Relaxed structures: InAs/In0.3125Al0.6875Sb on GaSb(001)

Each layer is strained to the substrate's lattice, and an alloy is one quasirandom cell.

A superlattice of the two layers (Al15As24In33Sb24), relaxed in r2SCAN:
96
Lattice="8.6394 0 0 0 8.6394 0 0 0 37.4986" pbc="T T T"
In 0.015 8.619 0.746
In 0.016 4.34 0.785
In 4.305 4.34 0.794
In 4.305 8.619 0.783
As 2.158 4.336 2.317
As 6.483 4.323 2.281
As 2.15 8.623 2.299
As 6.489 8.636 2.265
In 2.157 2.156 3.799
In 6.482 2.157 3.789
In 2.157 6.483 3.83
In 6.483 6.483 3.798
As 4.323 2.158 5.305
As 8.637 2.159 5.309
As 4.328 6.482 5.319
As 8.631 6.481 5.324
In 4.322 0.003 6.825
In 8.637 0.003 6.826
In 4.322 4.317 6.824
In 8.637 4.317 6.825
As 2.159 0.001 8.333
As 6.48 0.001 8.336
As 2.159 4.319 8.336
As 6.481 4.318 8.339
In 2.157 2.157 9.847
In 6.482 2.157 9.846
In 2.157 6.482 9.847
In 6.482 6.482 9.846
As 4.322 2.156 11.348
As 8.637 2.15 11.363
As 4.321 6.483 11.352
As 8.638 6.489 11.366
In 4.324 4.317 12.85
In 4.323 0.002 12.864
In 8.635 0.001 12.897
In 8.635 4.317 12.859
As 2.164 4.31 14.349
As 2.179 0.008 14.39
As 6.46 0.002 14.409
As 6.475 4.315 14.37
In 2.181 2.178 15.893
In 6.457 2.177 15.909
In 2.181 6.46 15.858
In 6.457 6.461 15.897
As 0.02 6.475 17.346
As 0.007 2.163 17.377
As 4.296 6.381 17.438
As 4.311 2.257 17.468
Al 4.293 4.334 18.849
In 0.027 4.331 18.875
In 0.031 8.627 18.86
In 4.292 8.629 18.867
Sb 6.387 4.399 20.457
Sb 6.485 8.562 20.546
Sb 2.252 4.319 20.562
Sb 2.158 0.006 20.65
In 6.469 2.186 22.134
Al 2.172 6.46 22.139
Al 6.468 6.457 22.104
Al 2.173 2.183 22.15
Sb 4.34 6.477 23.684
Sb 8.62 6.465 23.665
Sb 0.079 2.17 23.774
Sb 4.241 2.162 23.794
Al 8.629 4.349 25.271
Al 4.33 4.351 25.272
Al 4.329 8.608 25.269
Al 8.629 8.607 25.268
Sb 6.477 4.321 26.839
Sb 2.161 4.416 26.772
Sb 2.169 8.545 26.787
Sb 6.468 -0.001 26.853
In 2.178 2.17 28.408
Al 6.458 2.17 28.411
Al 2.178 6.469 28.408
Al 6.462 6.47 28.408
Sb 0.01 6.478 29.898
Sb 8.553 2.157 30.003
Sb 4.31 6.397 29.978
Sb 4.403 2.243 30.081
In 0.009 4.355 31.684
Al 4.315 4.355 31.673
In 0.011 8.601 31.683
In 4.312 8.607 31.675
Sb 2.249 4.325 33.35
Sb 6.392 4.427 33.299
Sb 2.164 0.001 33.44
Sb 6.479 8.535 33.389
Al 2.177 2.185 34.939
In 6.467 2.186 34.944
Al 2.175 6.46 34.946
Al 6.465 6.455 34.98
Sb 0.09 2.181 36.547
Sb 0.008 6.457 36.476
Sb 4.312 6.474 36.51
Sb 4.232 2.165 36.581
